Relaxed structures: Ti6Al2O

Films of Ti6Al2O with (0001) faces were cut to different thicknesses. Each has the bulk's composition, and bare surfaces. Indices refer to the conventional cell of the ordered crystal (P-3m1). The in-plane lattice was held at the bulk's, and all atoms relaxed.

The (0001) surface of Ti6Al2O (P-3m1), 4.6 Å film, relaxed in r2SCAN (VASP):
9
Lattice="5.7835 0 0 -2.8918 5.0087 0 0 0 15.4307" pbc="T T F"
Al 0 3.339 6.525
Ti 1.474 0.851 6.574
Ti 4.309 0.851 6.574
Ti 2.892 3.306 6.574
O 0 0 7.715
Ti 0 1.703 8.857
Al 2.892 1.67 8.905
Ti -1.417 4.157 8.857
Ti 1.417 4.157 8.857

The (0001) surface of Ti6Al2O (P-3m1), 4.6 Å film, relaxed in PBEsol (VASP):
9
Lattice="5.738 0 0 -2.869 4.9692 0 0 0 15.4307" pbc="T T F"
Al 0 3.313 6.527
Ti 1.461 0.843 6.59
Ti 4.277 0.843 6.59
Ti 2.869 3.283 6.59
O 0 0 7.715
Ti 0 1.687 8.84
Ti -1.408 4.126 8.84
Ti 1.408 4.126 8.84
Al 2.869 1.656 8.904

The (0001) surface of Ti6Al2O (P-3m1), 13.9 Å film, relaxed in r2SCAN (VASP):
27
Lattice="5.7835 0 0 -2.8918 5.0087 0 0 0 24.7045" pbc="T T F"
Al 0 3.339 6.417
Ti 1.479 0.854 6.516
Ti 4.305 0.854 6.516
Ti 2.892 3.301 6.516
O 0 0 7.694
Al 2.892 1.67 8.824
Ti 0 1.7 8.892
Ti -1.419 4.159 8.892
Ti 1.419 4.159 8.892
Ti 1.475 0.851 11.124
Ti 4.309 0.851 11.124
Ti 2.892 3.306 11.124
Al 0 3.339 11.195
O 0 0 12.352
Al 2.892 1.67 13.509
Ti 0 1.703 13.58
Ti -1.417 4.157 13.58
Ti 1.417 4.157 13.58
Ti 1.472 0.85 15.813
Ti 4.311 0.85 15.813
Ti 2.892 3.309 15.813
Al 0 3.339 15.88
O 0 0 17.01
Ti 0 1.707 18.189
Ti -1.413 4.155 18.189
Ti 1.413 4.155 18.189
Al 2.892 1.67 18.288

The (0001) surface of Ti6Al2O (P-3m1), 13.9 Å film, relaxed in PBEsol (VASP):
27
Lattice="5.738 0 0 -2.869 4.9692 0 0 0 24.7045" pbc="T T F"
Al 0 3.313 6.503
Ti 1.462 0.844 6.56
Ti 4.276 0.844 6.56
Ti 2.869 3.281 6.56
O 0 0 7.727
Al 2.869 1.656 8.839
Ti 0 1.677 8.92
Ti -1.416 4.131 8.92
Ti 1.416 4.131 8.92
Ti 1.461 0.844 11.138
Ti 4.277 0.844 11.138
Ti 2.869 3.282 11.138
Al 0 3.313 11.217
O 0 0 12.352
Al 2.869 1.656 13.487
Ti 0 1.687 13.567
Ti -1.408 4.126 13.567
Ti 1.408 4.126 13.567
Ti 1.453 0.839 15.784
Ti 4.285 0.839 15.784
Ti 2.869 3.292 15.784
Al 0 3.313 15.865
O 0 0 16.978
Ti 0 1.688 18.144
Ti -1.407 4.125 18.144
Ti 1.407 4.125 18.144
Al 2.869 1.656 18.202

The (0001) surface of Ti6Al2O (P-3m1), 18.5 Å film, relaxed in r2SCAN (VASP):
36
Lattice="5.7835 0 0 -2.8918 5.0087 0 0 0 29.3414" pbc="T T F"
Al 0 3.339 6.371
Ti 1.479 0.854 6.498
Ti 4.305 0.854 6.498
Ti 2.892 3.301 6.498
O 0 0 7.672
Al 2.892 1.67 8.804
Ti 0 1.701 8.871
Ti -1.419 4.158 8.871
Ti 1.419 4.158 8.871
Ti 1.475 0.852 11.106
Ti 4.308 0.852 11.106
Ti 2.892 3.305 11.106
Al 0 3.339 11.179
O 0 0 12.331
Al 2.892 1.67 13.485
Ti 0 1.7 13.561
Ti -1.42 4.159 13.561
Ti 1.42 4.159 13.561
Ti 1.472 0.85 15.78
Ti 4.311 0.85 15.78
Ti 2.892 3.309 15.78
Al 0 3.339 15.856
O 0 0 17.01
Ti 0 1.703 18.236
Al 2.892 1.67 18.163
Ti -1.417 4.157 18.236
Ti 1.417 4.157 18.236
Ti 1.473 0.851 20.471
Ti 4.31 0.851 20.471
Al 0 3.339 20.537
Ti 2.892 3.308 20.471
O 0 0 21.669
Ti 0 1.707 22.844
Ti -1.413 4.155 22.844
Ti 1.413 4.155 22.844
Al 2.892 1.67 22.971

The (0001) surface of Ti6Al2O (P-3m1), 18.5 Å film, relaxed in PBEsol (VASP):
36
Lattice="5.738 0 0 -2.869 4.9692 0 0 0 29.3414" pbc="T T F"
Al 0 3.313 6.503
Ti 1.46 0.843 6.56
Ti 4.278 0.843 6.56
Ti 2.869 3.283 6.56
O 0 0 7.729
Al 2.869 1.656 8.838
Ti 0 1.676 8.919
Ti -1.417 4.131 8.919
Ti 1.417 4.131 8.919
Ti 1.464 0.845 11.139
Ti 4.274 0.845 11.139
Ti 2.869 3.279 11.139
Al 0 3.313 11.222
O 0 0 12.348
Al 2.869 1.656 13.481
Ti 0 1.684 13.568
Ti -1.411 4.127 13.568
Ti 1.411 4.127 13.568
Ti 1.458 0.842 15.774
Ti 4.28 0.842 15.774
Ti 2.869 3.286 15.774
Al 0 3.313 15.86
O 0 0 16.994
Al 2.869 1.656 18.119
Ti 0 1.691 18.203
Ti -1.405 4.124 18.203
Ti 1.405 4.124 18.203
Ti 1.452 0.838 20.422
Ti 4.286 0.838 20.422
Ti 2.869 3.293 20.422
Al 0 3.313 20.503
O 0 0 21.613
Ti 0 1.686 22.781
Al 2.869 1.656 22.838
Ti -1.409 4.126 22.781
Ti 1.409 4.126 22.781
